Relaxed surfaces of NaLuPt6Au2B2 (P6/mmm)

Miller indices refer to the conventional cell with roughly a = 5.5 Å, c = 7.6 Å. A slab's termination, or an adsorbate's site, needn't be the most stable one. Unless it was free, the lattice is the bulk crystal's, which may come from another functional.

A (0001) slab (4 Au, 4 B, 2 Lu, 2 Na and 12 Pt atoms), relaxed in r2SCAN with the first 9 atoms held:
24
Lattice="5.4683 0 0 -2.7342 4.7357 0 0 0 28.1407" pbc="T T F"
Na 0 0 12.905
Au 2.734 1.579 12.905
Au 0 3.157 12.905
Pt 2.734 0 15.236
Pt -1.367 2.368 15.236
Pt 1.367 2.368 15.236
Lu 0 0 16.713
B 2.734 1.579 16.713
B 0 3.157 16.713
Pt 2.734 0 7.604
Pt -1.367 2.368 7.604
Pt 1.367 2.368 7.604
Lu 0 0 8.98
B 2.734 1.579 9.065
B 0 3.157 9.065
Pt 2.734 0 10.589
Pt -1.367 2.368 10.589
Pt 1.367 2.368 10.589
Pt 2.734 0 18.19
Pt -1.367 2.368 18.19
Pt 1.367 2.368 18.19
Na 0 0 20.429
Au 2.734 1.579 20.538
Au 0 3.157 20.538

A (0001) slab (8 Au, 8 B, 4 Lu, 4 Na and 24 Pt atoms), relaxed in r2SCAN:
48
Lattice="5.4683 0 0 0 9.4714 0 0 0 30.4721" pbc="T T F"
Au 0 6.861 7.628
Au 2.734 7.435 7.651
Na 0 0.292 7.97
Pt 1.361 2.332 9.933
Pt 4.107 2.332 9.933
Pt 0 4.695 9.927
Pt 2.734 9.465 9.908
Pt 1.359 7.094 10.018
Pt 4.109 7.094 10.018
Lu 2.734 4.676 11.325
B 2.734 1.538 11.382
B 0 3.148 11.39
B 0 6.216 11.439
B 2.734 7.929 11.44
Lu 0 0.052 11.488
Pt 1.372 2.364 12.922
Pt 4.096 2.364 12.922
Pt 1.368 7.08 12.877
Pt 4.101 7.08 12.877
Pt 2.734 9.468 12.94
Pt 0 4.707 12.956
Au 2.734 1.621 15.25
Na 2.734 4.726 15.156
Au 0 6.356 15.222
Au 2.734 7.826 15.214
Au 0 3.09 15.258
Na 0 9.461 15.316
Pt 0 4.732 17.532
Pt 2.734 9.442 17.516
Pt 1.366 2.345 17.595
Pt 4.102 2.345 17.595
Pt 1.362 7.1 17.55
Pt 4.106 7.1 17.55
B 2.734 1.48 19.033
B 0 3.193 19.032
Lu 2.734 4.787 18.985
B 0 6.274 19.091
B 2.734 7.883 19.082
Lu 0 9.411 19.147
Pt 1.375 2.359 20.454
Pt 4.093 2.359 20.454
Pt 1.373 7.067 20.539
Pt 4.095 7.067 20.539
Pt 2.734 9.43 20.545
Pt 0 4.73 20.564
Na 2.734 5.028 22.502
Au 2.734 2.125 22.844
Au 0 2.7 22.821

A (10-11) slab (12 Au, 12 B, 6 Lu, 6 Na and 36 Pt atoms), relaxed in r2SCAN:
72
Lattice="9.3759 0 0 -3.1893 10.4613 0 0 0 27.3049" pbc="T T F"
Na 5.989 10.398 7.858
B 3.179 3.807 8.37
B 1.599 9.091 8.377
Pt 5.815 0.408 8.605
Pt 5.015 2.894 8.572
Pt 4.152 5.626 8.556
Pt 3.435 8.138 8.588
Pt 1.308 3.197 8.812
Pt -0.306 8.55 8.811
Au 7.731 2.404 8.921
Au 6.14 7.546 8.915
Lu 3.222 0.985 9.709
Lu 1.601 6.207 9.696
Au 6.287 4.78 10.168
Au 4.574 9.98 10.387
Pt 3.558 3.965 10.548
Pt 1.934 9.14 10.548
Pt 0.294 1.522 10.805
Pt -0.466 4.138 10.825
Pt -1.279 6.771 10.819
Pt -2.107 9.362 10.793
B 1.518 3.309 10.907
B -0.115 8.558 10.917
Na 6.241 1.962 11.638
Na 4.67 7.093 11.612
B 1.471 0.447 12.259
B -0.129 5.679 12.312
Pt 2.666 2.244 12.418
Pt 1.858 4.852 12.435
Pt 0.263 10.083 12.431
Pt 1.043 7.473 12.454
Pt 7.269 5.083 12.828
Pt 5.711 10.307 12.874
Au 4.542 4.24 13.115
Au 2.967 9.484 13.082
Lu -0.093 2.834 13.652
Lu -1.693 8.055 13.653
Au 4.622 1.405 14.223
Au 3.047 6.649 14.19
Pt 1.878 0.582 14.431
Pt 0.321 5.805 14.477
Pt 7.326 0.806 14.874
Pt 6.546 3.416 14.851
Pt 5.731 6.037 14.87
Pt 4.923 8.645 14.887
B 7.718 5.21 14.993
B 6.118 10.442 15.046
Na 2.919 3.796 15.693
Na 1.348 8.927 15.667
B 7.704 2.33 16.388
B 6.071 7.58 16.398
Pt 0.32 1.527 16.512
Pt -0.508 4.117 16.486
Pt -1.321 6.751 16.48
Pt -2.081 9.367 16.5
Pt 5.655 1.749 16.757
Pt 4.031 6.924 16.756
Au 3.015 0.909 16.918
Au 1.302 6.109 17.137
Lu 5.988 4.682 17.609
Lu 4.367 9.904 17.596
Au 1.449 3.343 18.39
Au -0.142 8.485 18.384
Pt 7.895 2.339 18.494
Pt 6.281 7.692 18.493
Pt 4.963 0.02 18.7
Pt 4.154 2.751 18.717
Pt 3.437 5.263 18.749
Pt 2.574 7.995 18.733
B 5.99 1.798 18.927
B 4.41 7.082 18.935
Na 1.6 0.491 19.447

A (10-10) slab (6 Au, 6 B, 3 Lu, 3 Na and 18 Pt atoms), relaxed in r2SCAN with the first 12 atoms held:
36
Lattice="5.4683 0 0 0 7.616 0 0 0 27.8686" pbc="T T F"
Au 0 0 12.356
B 0 3.808 12.356
Pt 1.367 2.331 13.145
Pt 4.101 2.331 13.145
Pt 1.367 5.285 13.145
Pt 4.101 5.285 13.145
Au 2.734 0 13.934
B 2.734 3.808 13.934
Na 0 0 15.513
Pt 2.734 2.331 15.513
Lu 0 3.808 15.513
Pt 2.734 5.285 15.513
B 2.734 3.808 7.822
Au 2.734 0 8.136
Pt 1.396 2.371 8.435
Pt 4.073 2.371 8.435
Pt 1.396 5.245 8.435
Pt 4.073 5.245 8.435
Au 0 0 8.983
B 0 3.808 9.172
Lu 2.734 3.808 10.737
Pt 0 2.321 10.784
Pt 0 5.295 10.784
Na 2.734 0 10.945
Au 2.734 0 17.036
B 2.734 3.808 17.115
Pt 1.358 2.295 17.874
Pt 4.111 2.295 17.874
Pt 1.358 5.321 17.874
Pt 4.111 5.321 17.874
B 0 3.808 18.773
Au 0 0 18.941
Na 2.734 0 20.046
Lu 2.734 3.808 19.962
Pt 0 2.449 20.311
Pt 0 5.167 20.311

A (10-12) slab (8 Au, 8 B, 4 Lu, 4 Na and 24 Pt atoms), relaxed in r2SCAN:
48
Lattice="5.4683 0 0 0 12.1537 0 0 0 26.4444" pbc="T T F"
Pt 2.734 1.71 7.71
B 2.734 3.707 7.9
Au 0 9.61 7.923
Pt 1.302 5.009 8.58
Pt 4.167 5.009 8.58
Na 2.734 8.5 8.808
Lu 0 2.466 8.884
Pt 1.374 11.769 9.064
Pt 4.094 11.769 9.064
Au 0 7.259 9.548
B 2.734 1.132 9.718
Pt 2.734 3.333 10.098
Pt 0 9.929 10.617
Au 2.734 6.057 10.734
B 0 12.086 10.698
Pt 1.368 1.435 11.414
Pt 4.1 1.435 11.414
Na 0 4.873 11.742
Lu 2.734 10.85 11.722
Pt 1.361 8.059 12.065
Pt 4.107 8.059 12.065
B 0 9.607 12.746
Au 2.734 3.502 12.81
Pt 0 11.756 12.868
Au 0 2.353 13.634
Pt 2.734 6.252 13.576
B 2.734 8.401 13.699
Pt 1.373 9.95 14.379
Pt 4.096 9.95 14.379
Na 2.734 0.982 14.703
Lu 0 7.158 14.723
Pt 1.366 4.419 15.03
Pt 4.102 4.419 15.03
B 2.734 5.922 15.747
Au 0 11.951 15.71
Pt 2.734 8.079 15.827
Pt 0 2.522 16.346
B 0 4.723 16.726
Au 2.734 10.749 16.896
Pt 1.36 6.239 17.381
Pt 4.108 6.239 17.381
Lu 2.734 3.389 17.56
Na 0 9.508 17.636
Pt 1.433 0.845 17.864
Pt 4.036 0.845 17.864
B 0 2.148 18.544
Au 2.734 8.398 18.522
Pt 0 4.145 18.735
